Relaxed structures: In0.5625Al0.0625Ga0.375As/Al0.3125Ga0.6875As0.9375Sb0.0625 on InP(001)

Each layer is strained to the substrate's lattice, and an alloy is one quasirandom cell.

A superlattice of the two layers (Al11As46Ga22In15Sb2), relaxed in r2SCAN:
96
Lattice="8.3226 0 0 0 8.3226 0 0 0 34.2035" pbc="T T T"
In 8.294 0.027 0.732
In 8.298 4.141 0.671
In 4.184 0.112 0.824
Al 4.184 4.033 0.77
As 2.154 4.128 2.122
As 6.171 4.044 2.214
As 2.051 0.007 2.306
As 6.266 0.107 2.394
In 2.064 2.135 3.794
Ga 6.251 2.141 3.765
In 2.095 6.167 3.755
In 6.227 6.178 3.756
As 4.271 2.178 5.217
As 8.206 2.187 5.244
As 0 6.129 5.317
As 4.162 6.135 5.338
In 4.2 0.032 6.716
In 8.281 0.021 6.736
Ga 4.2 4.118 6.719
Ga 8.285 4.132 6.729
As 2.085 4.057 8.034
As 6.239 4.158 8.145
As 2.094 0.098 8.23
As 6.224 8.312 8.341
Ga 2.099 2.137 9.566
Ga 6.23 2.129 9.581
In 2.106 6.182 9.593
Ga 6.228 6.182 9.599
As 0.004 2.115 10.884
As 4.164 2.202 10.963
As 8.218 6.219 11.002
As 4.278 6.123 11.083
In 4.2 0.038 12.46
In 8.277 0.047 12.475
Al 4.201 4.124 12.503
In 8.283 4.124 12.535
As 2.192 4.162 13.899
As 6.131 4.045 14.033
As 2.083 8.315 13.964
As 6.231 0.113 14.097
In 2.115 2.096 15.486
Ga 6.207 2.097 15.531
In 2.102 6.22 15.503
In 6.218 6.224 15.505
As 8.237 2.093 16.922
As 4.247 2.081 17.026
As 4.16 6.242 17.111
As 8.321 6.226 17.052
Al 8.304 0.041 18.31
Ga 8.302 4.111 18.34
Al 4.176 0.018 18.39
Al 4.175 4.143 18.392
As 2.049 0.045 19.677
As 6.271 0.022 19.713
As 2.055 4.124 19.696
As 6.263 4.144 19.731
Al 1.967 6.249 20.98
Ga 6.344 6.248 21.039
Ga 2.067 2.082 21.109
Ga 6.256 2.08 21.115
Sb 4.151 6.245 22.444
As 0.003 2.082 22.481
As 4.16 2.081 22.47
As 0.012 6.246 22.468
Ga 0.002 0.008 23.84
Ga 0.001 4.158 23.838
Ga 4.163 0.086 23.901
Ga 4.163 4.078 23.899
As 2.069 0.019 25.224
As 6.257 0.016 25.227
As 2.069 4.147 25.224
As 6.257 4.15 25.226
Ga 2.065 2.084 26.588
Ga 6.26 2.084 26.586
Ga 2.079 6.244 26.563
Al 6.244 6.244 26.566
As 0.002 2.076 27.942
As 4.162 2.085 27.931
As 4.162 6.246 27.92
As 0 6.251 27.929
Al 0.006 0.013 29.292
Al 4.157 0.001 29.272
Ga 0.005 4.152 29.264
Al 4.156 4.169 29.271
As 2.088 0.013 30.638
As 6.236 0.016 30.616
As 2.072 4.165 30.625
As 6.251 4.161 30.604
Ga 6.302 6.245 31.947
Ga 2.094 2.096 32.007
Ga 6.23 2.094 31.994
Al 2.006 6.247 31.975
As 8.318 2.068 33.309
As 8.303 6.262 33.347
As 4.167 2.159 33.398
Sb 4.181 6.17 33.463
